Relaxed structures: P63/mmc Mg(0001) on Im-3m W(100)

6 cells of Mg(0001) on 5 of W(100), with [11-20] along [001]; the film is strained by +0.5% and −3.2% in the plane and +0.7% along its normal. The learned potential PET-MAD placed the film on the substrate, for up to three pairs of terminations. DFT then relaxed up to 6 Å on each side of the interface, with the rest of the substrate held and the rest of the film rigid, and the same atoms of each slab alone.

The interface (Mg30W40), relaxed in r2SCAN+rVV10:
70
Lattice="3.1589 0 0 0 15.7942 0 0 0 38.4" pbc="T T F"
W 1.586 1.579 7.401
W 1.586 4.738 7.401
W 1.586 7.897 7.401
W 1.586 11.056 7.401
W 1.586 14.214 7.401
W 0.002 0.001 8.796
W 0.002 3.159 8.796
W 0.002 6.318 8.796
W 0.002 9.477 8.796
W 0.002 12.636 8.796
W 1.58 1.579 10.447
W 1.58 4.738 10.447
W 1.58 7.897 10.447
W 1.58 11.056 10.447
W 1.58 14.215 10.447
W 0 0 11.99
W 0 3.159 11.99
W 0 6.318 11.99
W 0 9.477 11.99
W 0 12.635 11.99
W 1.58 1.576 13.564
W 1.58 4.745 13.58
W 1.58 7.903 13.601
W 1.579 11.051 13.602
W 1.579 14.207 13.585
W 0.001 3.154 15.117
W 0.001 6.324 15.138
W 0 12.628 15.149
W 0.001 15.79 15.124
W 0 9.478 15.184
W 1.581 1.576 16.687
W 1.581 4.704 16.721
W 1.58 14.241 16.739
W 1.58 7.89 16.782
W 1.58 11.066 16.79
W 0.002 0.128 18.243
W 0.002 3.033 18.232
W 0.002 6.17 18.17
W 0.001 12.764 18.203
W 0.002 9.486 18.291
Mg 1.582 7.559 19.934
Mg 1.582 4.608 20.082
Mg 1.582 11.374 20.061
Mg 1.581 14.375 20.1
Mg 1.583 1.597 20.271
Mg 0.004 9.362 21.254
Mg 0.011 6.063 22.522
Mg 0.017 0.67 22.936
Mg 1.599 3.373 23.107
Mg 1.601 13.893 23.234
Mg 0.023 11.338 23.264
Mg 1.59 8.546 23.486
Mg 1.598 1.505 25.812
Mg 0.019 4.138 25.812
Mg 1.598 6.77 25.812
Mg 0.019 9.402 25.812
Mg 1.598 12.035 25.812
Mg 0.019 14.667 25.812
Mg 0.019 0.681 28.422
Mg 1.598 3.313 28.422
Mg 0.019 5.946 28.422
Mg 1.598 8.578 28.422
Mg 0.019 11.21 28.422
Mg 1.598 13.843 28.422
Mg 1.597 1.504 31.054
Mg 0.018 4.136 31.054
Mg 1.597 6.769 31.054
Mg 0.018 9.401 31.054
Mg 1.597 12.033 31.054
Mg 0.018 14.666 31.054

The strained slab of P63/mmc Mg(0001) alone (Mg30), relaxed in r2SCAN+rVV10:
30
Lattice="3.1589 0 0 0 15.7942 0 0 0 24" pbc="T T F"
Mg 1.616 1.465 6.762
Mg 0.036 4.096 6.771
Mg 1.616 6.729 6.764
Mg 0.037 9.363 6.764
Mg 1.615 11.995 6.766
Mg 0.037 14.626 6.763
Mg 0.038 0.662 9.39
Mg 1.617 3.294 9.396
Mg 0.038 5.928 9.392
Mg 1.618 8.558 9.395
Mg 0.038 11.191 9.395
Mg 1.618 13.824 9.396
Mg 1.619 1.467 11.996
Mg 0.039 4.1 11.996
Mg 1.619 6.732 11.996
Mg 0.039 9.364 11.996
Mg 1.619 11.997 11.996
Mg 0.039 14.629 11.996
Mg 0.039 0.643 14.606
Mg 1.619 3.275 14.606
Mg 0.039 5.908 14.606
Mg 1.619 8.54 14.606
Mg 0.039 11.172 14.606
Mg 1.619 13.805 14.606
Mg 1.618 1.466 17.238
Mg 0.038 4.098 17.238
Mg 1.618 6.731 17.238
Mg 0.038 9.363 17.238
Mg 1.618 11.995 17.238
Mg 0.038 14.628 17.238
